Relaxed structures from a DFT study of the gas-phase reaction MoOF4 + Si(OH)2(OSiH3)2 → MoO(OSi(OH)(OSiH3)2)F3 + HF; second reactant: a molecular model of a geminal silanol, surface modeled: silica

They can include metastable forms and fragments. Learned potentials proposed many of the starting structures.

A free molecule (3 F, 7 H, 1 Mo, 5 O and 3 Si atoms, singlet), relaxed in ωB97X-D3(BJ):
19
pbc="F F F"
Mo -0.333 0.213 -2.234
F 1.396 0.863 -2.384
F -0.885 1.858 -2.871
F -2.081 0.077 -1.57
O -0.405 -0.813 -3.507
O 0.212 -0.861 -0.804
Si 0.146 -0.013 0.611
O -0.156 1.475 -0.061
H -0.874 2.033 0.252
O 1.545 -0.042 1.381
Si 3.147 0.209 1.036
H 3.524 -0.591 -0.152
H 3.919 -0.226 2.222
H 3.369 1.651 0.778
O -1.046 -0.496 1.562
Si -2.549 -1.188 1.446
H -2.841 -1.802 2.761
H -3.543 -0.13 1.149
H -2.542 -2.218 0.383

The reactants' complex (4 F, 8 H, 1 Mo, 5 O and 3 Si atoms, singlet), relaxed in ωB97X-D3(BJ):
21
pbc="F F F"
Mo -0.116 -0.469 -2.983
F -0.428 1.251 -2.332
F 1.616 -0.289 -2.372
F -1.945 -0.726 -2.928
F 0.083 -2.3 -2.923
O 0.095 -0.17 -4.576
O -1.624 1.337 0.349
H -1.606 1.881 -0.446
Si -0.42 0.267 0.53
O -0.435 -0.894 -0.679
H -0.947 -1.69 -0.493
O 1.021 0.963 0.449
Si 2.632 0.6 0.466
H 3.174 0.999 1.789
H 3.304 1.37 -0.603
H 2.826 -0.857 0.273
O -0.688 -0.536 1.903
Si -1.47 -0.24 3.33
H -1.137 1.123 3.812
H -2.933 -0.365 3.13
H -1.003 -1.254 4.304
